Relaxed crystal structures

Al2SbAs (I-42d), relaxed in HSEsol:
{"group": "I-42d", "cell": {"a": 5.891, "c": 11.736}, "sites": [["Al", "8d", 0.2758, 0.25, 0.125], ["Sb", "4a", 0, 0, 0], ["As", "4b", 0, 0, 0.5]]}

K2CuAs (Cmcm), relaxed in HSEsol:
{"group": "Cmcm", "cell": {"a": 9.958, "b": 7.518, "c": 5.827}, "sites": [["K", "8g", 0.1683, 0.3534, 0.25], ["Cu", "4a", 0, 0, 0], ["As", "4c", 0, 0.7599, 0.25]]}

AsClF2 (Ama2), relaxed in HSEsol:
{"group": "Ama2", "cell": {"a": 7.2, "b": 11.096, "c": 5.088}, "sites": [["As", "4b", 0.25, 0.2609, 0], ["Cl", "4b", 0.25, 0.0719, 0.0933], ["F", "8c", 0.076, 0.3012, 0.219]]}

Ba2AsCl (I41/amd), relaxed in HSEsol:
{"group": "I4_1/amd", "origin": 1, "cell": {"a": 6.51, "c": 13.306}, "sites": [["Ba", "8e", 0, 0, 0.2387], ["As", "4a", 0, 0, 0], ["Cl", "4b", 0, 0, 0.5]]}
